Relaxed surfaces of Ni3Pt13Cu2 (P31m)

Miller indices refer to the conventional cell with roughly a = 4.7 Å, c = 13.2 Å. A slab's termination, or an adsorbate's site, needn't be the most stable one. Unless it was free, the lattice is the bulk crystal's, which may come from another functional.

A (0001) slab (2 Cu, 3 Ni and 13 Pt atoms, net moment 5 μB), relaxed in RPBE with the first 9 atoms held:
18
Lattice="4.8018 0 0 -2.4009 4.1585 0 0 0 25.2825" pbc="T T F"
Pt 3.198 0 5.86
Pt 0.802 1.389 5.86
Pt -1.599 2.769 5.86
Pt 0 0 8.27
Pt 2.401 1.386 8.272
Pt 0 2.772 8.272
Ni 1.613 0 10.333
Ni -0.806 1.397 10.333
Ni 1.594 2.762 10.333
Pt 3.205 0 12.442
Pt 0.798 1.383 12.442
Pt -1.602 2.775 12.442
Pt 0 0 14.7
Cu 2.401 1.386 14.689
Cu 0 2.772 14.689
Pt 1.616 0 16.919
Pt -0.808 1.399 16.919
Pt 1.593 2.759 16.919

A (0001) slab with O added as an adsorbate (6 Cu, 9 Ni, 1 O and 39 Pt atoms, net moment 13.9 μB), relaxed in RPBE with the first 27 atoms held:
55
Lattice="0 8.317 0 -7.2027 4.1585 0 0 0 25.2825" pbc="T T F"
Pt -0.808 1.399 5.864
Pt -3.209 2.759 5.864
Pt -5.587 4.158 5.864
Pt -0.785 4.158 5.864
Pt -3.209 5.557 5.864
Pt -5.61 6.918 5.864
Pt -0.808 6.918 5.864
Pt -3.186 8.317 5.864
Pt -5.61 9.716 5.864
Pt 0 0 8.084
Cu -2.401 1.386 8.093
Cu -4.802 2.772 8.093
Cu 0 2.772 8.093
Pt -2.401 4.158 8.084
Cu -4.802 5.545 8.093
Cu 0 5.545 8.093
Cu -2.401 6.931 8.093
Pt -4.802 8.317 8.084
Pt -1.602 2.774 10.341
Pt -3.999 4.158 10.341
Pt -6.403 5.543 10.341
Pt -1.602 5.543 10.341
Pt -4.003 6.933 10.341
Pt -6.4 8.317 10.341
Pt -1.599 8.317 10.341
Pt -4.003 9.701 10.341
Pt -6.403 11.091 10.341
Ni -5.585 4.158 12.449
Ni -3.18 8.317 12.444
Ni -0.8 1.414 12.454
Ni -3.198 2.773 12.452
Ni -0.786 4.158 12.457
Ni -3.198 5.544 12.452
Ni -5.628 6.917 12.452
Ni -0.8 6.903 12.454
Ni -5.628 9.717 12.452
Pt -2.399 1.387 14.5
Pt -4.802 2.774 14.508
Pt -7.196 4.158 14.511
Pt -4.802 5.543 14.508
Pt -2.399 6.93 14.5
Pt -4.801 8.317 14.495
Pt -2.412 4.158 14.558
Pt -7.195 6.922 14.555
Pt -7.195 9.712 14.555
Pt -1.599 2.767 16.937
Pt -1.599 5.55 16.937
Pt -3.985 6.952 16.904
Pt -6.399 8.317 16.933
Pt -1.625 8.317 16.905
Pt -3.985 9.682 16.904
Pt -3.909 4.158 17.005
Pt -6.445 5.627 17.014
Pt -6.445 11.007 17.014
O -5.597 4.158 18.151

A (0001) slab with OH added as an adsorbate (6 Cu, 1 H, 9 Ni, 1 O and 39 Pt atoms, net moment 14.3 μB), relaxed in RPBE with the first 27 atoms held:
56
Lattice="0 8.317 0 -7.2027 4.1585 0 0 0 25.2825" pbc="T T F"
Pt -0.808 1.399 5.864
Pt -3.209 2.759 5.864
Pt -5.587 4.158 5.864
Pt -0.785 4.158 5.864
Pt -3.209 5.557 5.864
Pt -5.61 6.918 5.864
Pt -0.808 6.918 5.864
Pt -3.186 8.317 5.864
Pt -5.61 9.716 5.864
Pt 0 0 8.084
Cu -2.401 1.386 8.093
Cu -4.802 2.772 8.093
Cu 0 2.772 8.093
Pt -2.401 4.158 8.084
Cu -4.802 5.545 8.093
Cu 0 5.545 8.093
Cu -2.401 6.931 8.093
Pt -4.802 8.317 8.084
Pt -1.602 2.774 10.341
Pt -3.999 4.158 10.341
Pt -6.403 5.543 10.341
Pt -1.602 5.543 10.341
Pt -4.003 6.933 10.341
Pt -6.4 8.317 10.341
Pt -1.599 8.317 10.341
Pt -4.003 9.701 10.341
Pt -6.403 11.091 10.341
Ni -0.813 1.401 12.449
Ni -0.803 4.16 12.449
Ni -5.613 6.913 12.445
Ni -0.812 6.916 12.448
Ni -3.18 8.317 12.448
Ni -5.611 9.726 12.446
Ni -3.213 2.773 12.469
Ni -5.573 4.156 12.464
Ni -3.21 5.544 12.467
Pt 0 0 14.506
Pt -2.401 1.386 14.51
Pt -0.002 2.774 14.496
Pt -4.803 5.543 14.542
Pt -0.001 5.544 14.498
Pt -2.401 6.931 14.51
Pt -4.803 8.318 14.492
Pt -4.801 2.779 14.554
Pt -2.419 4.159 14.577
Pt -1.566 2.75 16.909
Pt -6.401 5.55 16.905
Pt -1.568 5.555 16.913
Pt -3.987 6.941 16.908
Pt -6.391 8.311 16.912
Pt -1.59 8.312 16.925
Pt -3.986 9.678 16.902
Pt -6.404 11.072 16.905
Pt -3.978 4.153 17.047
O -4.038 4.092 19.037
H -4.202 5.009 19.33

A (0001) slab with OH added as an adsorbate (6 Cu, 1 H, 9 Ni, 1 O and 39 Pt atoms, net moment 13.7 μB), relaxed in RPBE with the first 27 atoms held:
56
Lattice="0 8.317 0 -7.2027 4.1585 0 0 0 25.2825" pbc="T T F"
Pt -0.808 1.399 5.864
Pt -3.209 2.759 5.864
Pt -5.587 4.158 5.864
Pt -0.785 4.158 5.864
Pt -3.209 5.557 5.864
Pt -5.61 6.918 5.864
Pt -0.808 6.918 5.864
Pt -3.186 8.317 5.864
Pt -5.61 9.716 5.864
Pt 0 0 8.084
Cu -2.401 1.386 8.093
Cu -4.802 2.772 8.093
Cu 0 2.772 8.093
Pt -2.401 4.158 8.084
Cu -4.802 5.545 8.093
Cu 0 5.545 8.093
Cu -2.401 6.931 8.093
Pt -4.802 8.317 8.084
Pt -1.602 2.774 10.341
Pt -3.999 4.158 10.341
Pt -6.403 5.543 10.341
Pt -1.602 5.543 10.341
Pt -4.003 6.933 10.341
Pt -6.4 8.317 10.341
Pt -1.599 8.317 10.341
Pt -4.003 9.701 10.341
Pt -6.403 11.091 10.341
Ni -0.81 1.402 12.446
Ni -3.214 2.76 12.44
Ni -0.783 4.163 12.44
Ni -5.611 9.719 12.446
Ni -5.565 4.189 12.46
Ni -3.231 5.596 12.469
Ni -5.596 6.899 12.464
Ni -0.845 6.914 12.46
Ni -3.177 8.296 12.464
Pt 0 -0.001 14.5
Pt -2.4 1.39 14.503
Pt -4.796 2.772 14.494
Pt -0.004 2.774 14.503
Pt -2.411 4.176 14.474
Pt -0.003 5.539 14.494
Pt -4.804 8.32 14.512
Pt -4.831 5.552 14.606
Pt -2.393 6.96 14.606
Pt -1.598 2.768 16.842
Pt -3.959 4.091 16.931
Pt -1.564 5.474 16.931
Pt -6.372 8.261 16.926
Pt -3.968 9.649 16.926
Pt -6.341 10.983 16.857
Pt -6.338 5.475 16.995
Pt -3.973 6.881 16.956
Pt -1.573 8.227 16.995
O -0.372 0.644 18.662
H -0.832 1.441 18.999

A (0001) slab with OH added as an adsorbate (6 Cu, 1 H, 9 Ni, 1 O and 39 Pt atoms, net moment 14.3 μB), relaxed in RPBE with the first 27 atoms held:
56
Lattice="0 8.317 0 -7.2027 4.1585 0 0 0 25.2825" pbc="T T F"
Pt -1.599 2.769 5.86
Pt -4.005 4.158 5.86
Pt -6.401 5.548 5.86
Pt -1.599 5.548 5.86
Pt -4 6.928 5.86
Pt -6.406 8.317 5.86
Pt -1.604 8.317 5.86
Pt -4 9.706 5.86
Pt -6.401 11.086 5.86
Pt 0 0 8.27
Pt -2.401 1.386 8.272
Pt -4.802 2.772 8.272
Pt 0 2.772 8.272
Pt -2.401 4.158 8.27
Pt -4.802 5.545 8.272
Pt 0 5.545 8.272
Pt -2.401 6.931 8.272
Pt -4.802 8.317 8.27
Ni -0.806 1.397 10.333
Ni -3.207 2.762 10.333
Ni -5.59 4.158 10.333
Ni -0.788 4.158 10.333
Ni -3.207 5.555 10.333
Ni -5.608 6.92 10.333
Ni -0.806 6.92 10.333
Ni -3.189 8.317 10.333
Ni -5.608 9.714 10.333
Pt -1.601 2.774 12.446
Pt -4 4.159 12.446
Pt -6.403 5.543 12.443
Pt -1.602 5.542 12.441
Pt -1.599 8.318 12.444
Pt -4.002 9.702 12.444
Pt -6.402 11.091 12.444
Pt -4.005 6.935 12.456
Pt -6.397 8.316 12.456
Pt -7.198 4.166 14.694
Pt -2.399 4.162 14.689
Cu -4.808 5.553 14.714
Cu -7.193 6.93 14.714
Cu -2.398 6.938 14.689
Pt -4.838 8.255 14.745
Cu -7.198 9.709 14.689
Cu -2.412 9.704 14.683
Cu -4.796 11.081 14.683
Pt -0.802 1.412 16.897
Pt -3.194 2.785 16.911
Pt -5.579 4.17 16.897
Pt -0.79 4.188 16.903
Pt -3.18 5.568 16.903
Pt -0.791 6.947 16.914
Pt -3.163 8.349 16.905
Pt -5.593 9.752 16.905
Pt -5.569 6.988 17.078
O -5.8 6.588 19.047
H -5.367 7.337 19.498
